Relaxed structures: P63/mmc TaS2(0001) on Fm-3m PtIn2(111)

7 cells of TaS2(0001) on 4 of PtIn2(111), with [1-540] along [10-1]; the film is strained by +2.8% and +2.8% in the plane and −1.9% along its normal. The learned potential PET-MAD placed the film on the substrate, for up to three pairs of terminations. DFT then relaxed up to 6 Å on each side of the interface, with the rest of the substrate held and the rest of the film rigid, and the same atoms of each slab alone.

The interface (32 In, 16 Pt, 28 S and 14 Ta atoms), relaxed in r2SCAN+rVV10:
90
Lattice="9.0322 0 0 -4.5161 7.8221 0 0 0 38.4" pbc="T T F"
In 0.005 2.608 7.168
In 4.521 2.608 7.168
In -2.253 6.519 7.168
In 2.264 6.519 7.168
Pt 0.005 0 8.003
Pt 4.522 0 8.003
Pt -2.253 3.911 8.003
Pt 2.264 3.911 8.003
In 2.263 1.305 8.929
In 6.779 1.305 8.929
In 0.005 5.216 8.929
In 4.521 5.216 8.929
In 0.003 0.002 10.769
In 4.519 0.002 10.769
In -2.255 3.913 10.769
In 2.261 3.913 10.769
Pt 2.258 1.304 11.685
Pt 6.774 1.304 11.685
Pt 0 5.215 11.685
Pt 4.516 5.215 11.685
In 0 2.607 12.607
In 4.516 2.607 12.607
In -2.258 6.519 12.607
In 2.258 6.519 12.607
In 2.258 1.304 14.451
In 6.774 1.304 14.451
In 0 5.215 14.451
In 4.516 5.215 14.451
Pt -0.042 2.63 15.397
Pt 4.532 2.634 15.405
Pt -2.263 6.487 15.404
Pt 2.248 6.523 15.352
In -0.005 0.018 16.215
In 4.482 0.022 16.21
In 2.232 3.909 16.22
In 6.755 3.918 16.47
In 2.27 6.506 18.061
In -0.035 2.636 18.163
In 4.587 2.617 18.171
In -2.259 6.443 18.165
Pt 0.023 0.012 18.889
Pt 4.484 0.003 18.882
Pt 2.264 3.882 18.896
Pt 6.781 3.894 19.469
In 6.761 1.212 19.782
In 0.052 5.267 19.789
In 4.432 5.258 19.781
In 2.231 1.311 19.946
S 6.754 3.902 22.036
S 0.313 1.678 22.106
S 3.543 2.782 22.103
S -1.637 7.248 22.098
S 6.142 0.548 22.175
S 0.944 5.044 22.175
S 4.161 6.114 22.178
Ta 5.442 2.41 23.64
Ta -0.338 3.513 23.64
Ta -2.9 5.783 23.642
Ta 8.092 0.21 23.687
Ta 2.253 1.293 23.668
Ta 2.897 4.593 23.691
Ta 0.254 6.906 23.684
S 6.761 3.905 25.104
S 0.949 5.027 25.15
S 6.127 0.559 25.154
S 0.331 1.687 25.177
S 3.546 2.768 25.187
S 4.186 6.129 25.157
S -1.646 7.258 25.185
S 4.181 0.944 28.108
S 7.407 2.062 28.108
S 1.6 3.179 28.108
S 4.826 4.296 28.108
S -0.98 5.414 28.108
S 2.245 6.531 28.108
S -3.561 7.649 28.108
Ta 8.051 0.198 29.622
Ta 2.244 1.315 29.622
Ta 5.47 2.433 29.622
Ta -0.336 3.55 29.622
Ta 2.889 4.668 29.622
Ta -2.917 5.785 29.622
Ta 0.309 6.902 29.622
S 4.178 0.939 31.151
S 7.403 2.057 31.151
S 1.597 3.174 31.151
S 4.823 4.292 31.151
S -0.984 5.409 31.151
S 2.242 6.527 31.151
S -3.564 7.644 31.151

The strained slab of P63/mmc TaS2(0001) alone (28 S and 14 Ta atoms), relaxed in r2SCAN+rVV10:
42
Lattice="9.0322 0 0 -4.5161 7.8221 0 0 0 22.4" pbc="T T F"
S 6.07 0.562 6.657
S 0.264 1.68 6.657
S 3.489 2.797 6.657
S 6.715 3.915 6.657
S 0.909 5.032 6.657
S 4.134 6.15 6.657
S -1.672 7.267 6.657
Ta 8.019 0.187 8.187
Ta 2.212 1.304 8.187
Ta 5.438 2.421 8.187
Ta -0.368 3.539 8.187
Ta 2.858 4.656 8.187
Ta -2.949 5.774 8.187
Ta 0.277 6.891 8.187
S 6.07 0.561 9.708
S 0.263 1.679 9.708
S 3.489 2.796 9.708
S 6.715 3.914 9.708
S 0.909 5.031 9.708
S 4.134 6.149 9.708
S -1.672 7.266 9.708
S 4.128 0.941 12.697
S 7.353 2.059 12.697
S 1.547 3.176 12.697
S 4.773 4.294 12.697
S -1.034 5.411 12.697
S 2.192 6.529 12.697
S -3.614 7.646 12.697
Ta 7.998 0.195 14.212
Ta 2.191 1.312 14.212
Ta 5.417 2.43 14.212
Ta -0.39 3.547 14.212
Ta 2.836 4.665 14.212
Ta -2.97 5.782 14.212
Ta 0.256 6.9 14.212
S 4.124 0.936 15.741
S 7.35 2.054 15.741
S 1.544 3.171 15.741
S 4.77 4.289 15.741
S -1.037 5.406 15.741
S 2.189 6.524 15.741
S -3.617 7.641 15.741
